Relaxed crystal structures

Fe5Ga3Ge2 (C2/m), relaxed in r2SCAN:
{"group": "C2/m", "cell": {"a": 15.712, "b": 3.699, "c": 5.335, "beta": 122.19}, "sites": [["Ga", "2a", 0, 0, 0], ["Ga", "4i", 0.2003, 0, 0.8055], ["Ge", "4i", 0.3979, 0, 0.5971], ["Fe", "2c", 0, 0, 0.5], ["Fe", "4i", 0.1991, 0, 0.2974], ["Fe", "4i", 0.3999, 0, 0.0987]]}
